Relaxed structures from a DFT study of a free-standing (001) film of 6 cation layers cut from polar orthorhombic (Pca21) ZrO2; polar axis c, at +1.5% biaxial strain, with 1 × (OH⁻ added on the positive face and H⁺ added on the negative face) per 27 Å² cell

They can include metastable forms, forms that only their symmetry keeps from distorting, and reference structures, such as a clean host or a free molecule. Many lattices were held, and may come from another functional. Learned potentials proposed many of the starting structures, and made any amorphous part.

A film (2 H, 25 O and 12 Zr atoms), relaxed in r2SCAN+rVV10:
39
Lattice="5.1382 0 0 0 5.3522 0 0 0 29.8" pbc="T T F"
H 1.44 2.114 7.024
O 2.151 1.447 7.132
O 0.268 3.408 7.766
O 4.487 0.576 8.229
Zr 3.773 2.409 8.392
Zr 1.151 5.2 8.412
O 2.663 3.943 9.334
O 2.222 1.277 9.648
O 0.396 4.705 10.339
O 4.609 2.115 10.352
Zr 3.713 0.201 10.774
Zr 1.344 2.847 10.839
O 2.753 4.103 11.978
O 2.346 1.426 12.102
O 4.716 0.665 12.694
O 0.407 3.342 12.738
Zr 3.775 2.494 13.305
Zr 1.345 5.184 13.299
O 2.756 3.918 14.529
O 2.359 1.237 14.588
O 4.752 1.987 15.179
O 0.37 4.664 15.183
Zr 3.748 0.163 15.8
Zr 1.381 2.845 15.802
O 2.722 4.144 17.044
O 2.376 1.458 17.113
O 4.748 0.682 17.673
O 0.36 3.37 17.677
Zr 1.336 5.187 18.3
Zr 3.841 2.459 18.375
O 2.718 3.913 19.496
O 2.332 1.21 19.617
O 0.27 4.591 20.248
O 4.78 1.942 20.255
Zr 3.59 0.046 20.841
Zr 1.488 2.872 20.791
O 2.605 4.138 21.986
O 2.487 1.52 22.139
H 2.907 2.109 22.776

A film (2 H, 25 O and 12 Zr atoms), relaxed in r2SCAN+rVV10:
39
Lattice="5.1382 0 0 0 5.3522 0 0 0 29.7" pbc="T T F"
H 1.449 2.1 7.012
O 2.158 1.433 7.123
O 0.273 3.398 7.758
O 4.49 0.563 8.238
Zr 3.779 2.4 8.386
Zr 1.158 5.19 8.407
O 2.669 3.932 9.324
O 2.226 1.268 9.64
O 4.614 2.11 10.346
O 0.406 4.695 10.334
Zr 3.723 0.193 10.763
Zr 1.352 2.838 10.833
O 2.763 4.095 11.969
O 2.356 1.417 12.091
O 4.727 0.658 12.682
O 0.419 3.333 12.734
Zr 3.783 2.487 13.295
Zr 1.355 5.179 13.291
O 2.768 3.913 14.523
O 2.371 1.232 14.574
O 4.762 1.98 15.17
O 0.381 4.663 15.178
Zr 3.756 0.161 15.795
Zr 1.388 2.842 15.792
O 2.738 4.135 17.044
O 2.386 1.454 17.09
O 4.754 0.685 17.677
O 0.369 3.367 17.665
Zr 1.339 5.182 18.295
Zr 3.835 2.47 18.361
O 2.73 3.916 19.499
O 2.348 1.234 19.58
O 0.282 4.587 20.227
O 4.769 1.949 20.282
Zr 3.597 0.076 20.796
Zr 1.498 2.896 20.826
O 2.562 4.204 21.974
O 2.407 1.463 22.146
H 1.989 0.783 22.688

A film (2 H, 25 O and 12 Zr atoms), relaxed in r2SCAN+rVV10:
39
Lattice="5.1382 0 0 0 5.3522 0 0 0 29.6" pbc="T T F"
O 2.079 1.381 7.022
H 0.829 2.667 7.097
O 0.185 3.351 7.412
O 4.479 0.504 8.111
Zr 3.548 2.257 8.121
Zr 1.196 5.256 8.193
O 2.593 3.865 9.047
O 2.216 1.229 9.49
O 4.602 2.102 10.157
O 0.421 4.678 10.158
Zr 3.778 0.194 10.596
Zr 1.309 2.839 10.665
O 2.769 4.096 11.767
O 2.356 1.421 11.918
O 4.738 0.662 12.5
O 0.419 3.34 12.558
Zr 3.777 2.492 13.106
Zr 1.376 5.184 13.102
O 2.772 3.919 14.328
O 2.377 1.237 14.396
O 4.765 1.987 14.985
O 0.389 4.666 14.992
Zr 3.768 0.164 15.608
Zr 1.392 2.846 15.607
O 2.737 4.143 16.847
O 2.389 1.458 16.919
O 4.762 0.681 17.48
O 0.374 3.369 17.483
Zr 1.351 5.186 18.104
Zr 3.853 2.459 18.182
O 2.73 3.912 19.3
O 2.345 1.208 19.421
O 4.792 1.942 20.061
O 0.283 4.59 20.055
Zr 3.602 0.043 20.648
Zr 1.499 2.87 20.593
O 2.618 4.133 21.79
O 2.496 1.517 21.943
H 2.916 2.108 22.578
